Relaxed crystal structures

K2Be3SiAs4 (C222), relaxed in r2SCAN:
{"group": "C222", "cell": {"a": 5.343, "b": 14.303, "c": 5.345}, "sites": [["K", "4k", 0.25, 0.25, 0.2538], ["Be", "2a", 0, 0, 0], ["Be", "2b", 0, 0.5, 0], ["Be", "2c", 0.5, 0, 0.5], ["Si", "2d", 0, 0, 0.5], ["As", "8l", 0.2484, 0.4028, 0.7519]]}

KCd4As3 (P4/mmm), relaxed in r2SCAN:
{"group": "P4/mmm", "cell": {"a": 4.486, "c": 10.566}, "sites": [["K", "1a", 0, 0, 0], ["Cd", "4i", 0, 0.5, 0.331], ["As", "1b", 0, 0, 0.5], ["As", "2h", 0.5, 0.5, 0.187]]}

KAgCdAs4 (I-4m2), relaxed in r2SCAN:
{"group": "I-4m2", "cell": {"a": 7.176, "c": 7.551}, "sites": [["K", "2a", 0, 0, 0], ["Ag", "2c", 0, 0.5, 0.25], ["Cd", "2d", 0, 0.5, 0.75], ["As", "8i", 0.2435, 0, 0.5106]]}

KMg4BiAs2 (P4/mmm), relaxed in r2SCAN:
{"group": "P4/mmm", "cell": {"a": 4.548, "c": 10.832}, "sites": [["K", "1a", 0, 0, 0], ["Mg", "4i", 0, 0.5, 0.3228], ["Bi", "1b", 0, 0, 0.5], ["As", "2h", 0.5, 0.5, 0.1997]]}

KMg4As3 (P4/mmm), relaxed in r2SCAN:
{"group": "P4/mmm", "cell": {"a": 4.435, "c": 10.368}, "sites": [["K", "1a", 0, 0, 0], ["Mg", "4i", 0, 0.5, 0.3372], ["As", "1b", 0, 0, 0.5], ["As", "2h", 0.5, 0.5, 0.2059]]}

KMg2Cd2As3 (P-4m2), relaxed in r2SCAN:
{"group": "P-4m2", "cell": {"a": 4.449, "c": 10.483}, "sites": [["K", "1a", 0, 0, 0], ["Mg", "2g", 0, 0.5, 0.3344], ["Cd", "2g", 0, 0.5, 0.6658], ["As", "1d", 0, 0, 0.5], ["As", "2f", 0.5, 0.5, 0.1953]]}

KLi2In2As3 (P-4m2), relaxed in r2SCAN:
{"group": "P-4m2", "cell": {"a": 4.358, "c": 10.398}, "sites": [["K", "1a", 0, 0, 0], ["Li", "2g", 0, 0.5, 0.3214], ["In", "2g", 0, 0.5, 0.6609], ["As", "1d", 0, 0, 0.5], ["As", "2f", 0.5, 0.5, 0.1931]]}

KNa2In2As3 (P-4m2), relaxed in r2SCAN:
{"group": "P-4m2", "cell": {"a": 4.552, "c": 10.454}, "sites": [["K", "1a", 0, 0, 0], ["Na", "2g", 0, 0.5, 0.3347], ["In", "2g", 0, 0.5, 0.6708], ["As", "1d", 0, 0, 0.5], ["As", "2f", 0.5, 0.5, 0.1838]]}

KMg4InAs4 (I-4m2), relaxed in r2SCAN:
{"group": "I-4m2", "cell": {"a": 4.416, "c": 26.851}, "sites": [["K", "2a", 0, 0, 0], ["In", "2c", 0, 0.5, 0.25], ["Mg", "4f", 0, 0.5, 0.1258], ["Mg", "4f", 0, 0.5, 0.8654], ["As", "4e", 0, 0, 0.4213], ["As", "4e", 0, 0, 0.191]]}

KLi2In3As4 (I-4m2), relaxed in r2SCAN:
{"group": "I-4m2", "cell": {"a": 4.347, "c": 26.99}, "sites": [["K", "2a", 0, 0, 0], ["In", "2c", 0, 0.5, 0.25], ["Li", "4f", 0, 0.5, 0.1208], ["In", "4f", 0, 0.5, 0.868], ["As", "4e", 0, 0, 0.4254], ["As", "4e", 0, 0, 0.1926]]}

KMg4BiAs2 (P4mm), relaxed in r2SCAN:
{"group": "P4mm", "cell": {"a": 4.536, "c": 10.629}, "sites": [["K", "1a", 0, 0, 0.04], ["Mg", "2c", 0.5, 0, 0.3667], ["Mg", "2c", 0.5, 0, 0.6826], ["As", "1a", 0, 0, 0.5234], ["As", "1b", 0.5, 0.5, 0.2433], ["Bi", "1b", 0.5, 0.5, 0.8444]]}

KMg2Zn2As3 (P-4m2), relaxed in r2SCAN:
{"group": "P-4m2", "cell": {"a": 4.261, "c": 10.296}, "sites": [["K", "1a", 0, 0, 0], ["Mg", "2g", 0, 0.5, 0.343], ["Zn", "2g", 0, 0.5, 0.6681], ["As", "1d", 0, 0, 0.5], ["As", "2f", 0.5, 0.5, 0.202]]}

KMg2Zn2As3 (R-3m), relaxed in r2SCAN:
{"group": "R-3m", "cell": {"a": 4.195, "c": 36.817}, "sites": [["K", "3b", 0, 0, 0.5], ["Mg", "6c", 0, 0, 0.3018], ["Zn", "6c", 0, 0, 0.0913], ["As", "3a", 0, 0, 0], ["As", "6c", 0, 0, 0.2314]]}

KZn4As3 (R-3m), relaxed in r2SCAN:
{"group": "R-3m", "cell": {"a": 4.159, "c": 34.933}, "sites": [["K", "3b", 0, 0, 0.5], ["Zn", "6c", 0, 0, 0.3031], ["Zn", "6c", 0, 0, 0.0853], ["As", "3a", 0, 0, 0], ["As", "6c", 0, 0, 0.2334]]}

KMg2Cd2As3 (P-4m2), relaxed in PBEsol:
{"group": "P-4m2", "cell": {"a": 4.415, "c": 10.316}, "sites": [["K", "1a", 0, 0, 0], ["Mg", "2g", 0, 0.5, 0.3325], ["Cd", "2g", 0, 0.5, 0.6674], ["As", "1d", 0, 0, 0.5], ["As", "2f", 0.5, 0.5, 0.1889]]}

KMg2Cd2As3 (R-3m), relaxed in PBEsol:
{"group": "R-3m", "cell": {"a": 4.415, "c": 35.722}, "sites": [["K", "3b", 0, 0, 0.5], ["Mg", "6c", 0, 0, 0.3015], ["Cd", "6c", 0, 0, 0.0873], ["As", "3a", 0, 0, 0], ["As", "6c", 0, 0, 0.2289]]}
